Relaxed surfaces of Ni2GeO4 (Fd-3m)

Miller indices refer to the conventional cell with roughly a = 8.2 Å. A slab's termination, or an adsorbate's site, needn't be the most stable one. Unless it was free, the lattice is the bulk crystal's, which may come from another functional.

A (100) slab with CO added as an adsorbate (CGe8Ni16O33, net moment 6 μB), relaxed in HSE06+D4 with the first 29 atoms held:
58
Lattice="8.2239 0 0 0 8.2239 0 0 0 22.1948" pbc="T T F"
Ge 5.14 3.084 5.661
O 0.067 2.073 6.781
O 4.109 2.053 6.782
O 1.989 4.095 6.781
O 6.17 4.114 6.782
O 4.129 6.235 6.781
O 6.151 8.157 6.781
Ni 4.153 0.002 6.866
O 2.3 0.244 6.855
Ni 2.058 2.097 6.866
Ni 8.222 4.071 6.866
O 7.98 5.924 6.855
Ni 6.127 6.166 6.866
Ge 7.233 0.991 7.745
Ge 3.047 5.177 7.745
Ni 2.074 0.018 8.766
O 6.195 2.029 8.799
Ni 4.143 2.087 8.844
O 4.085 4.139 8.799
Ni 6.137 4.081 8.844
Ni 8.205 6.149 8.766
O 2.021 6.203 8.788
O 0.035 8.189 8.788
O 4.14 0.042 8.857
O 2.098 2.084 8.857
O 8.182 4.084 8.857
O 6.14 6.126 8.857
Ge 1.028 3.084 9.847
Ge 5.14 7.196 9.847
O 2.052 0.019 10.848
O 0.01 2.022 10.81
O 2.006 4.15 10.845
Ni 2.035 6.199 10.847
Ni 0.002 8.2 10.838
Ni 6.17 2.043 10.885
O 4.112 2.094 10.929
O 6.135 4.097 10.892
O 8.2 6.125 10.866
O 4.106 6.231 10.891
O 6.187 8.187 10.861
Ni 4.079 4.171 10.954
Ge 7.31 4.961 11.842
Ge 3.055 1.057 11.918
Ni 6.056 0.145 12.838
Ni 0.032 2.029 12.803
O 4.074 0.019 12.936
O 8.16 0.141 12.884
O 6.467 1.998 12.85
O 1.961 2.054 12.892
O 0.042 3.921 12.879
Ni 2.023 4.106 12.875
O 3.893 4.462 12.914
O 1.829 6.242 12.922
Ni 3.868 6.294 12.964
O 6.56 6.093 13.077
C 5.456 5.981 13.84
Ge 0.87 7.257 14.049
O 5.458 5.902 15.021
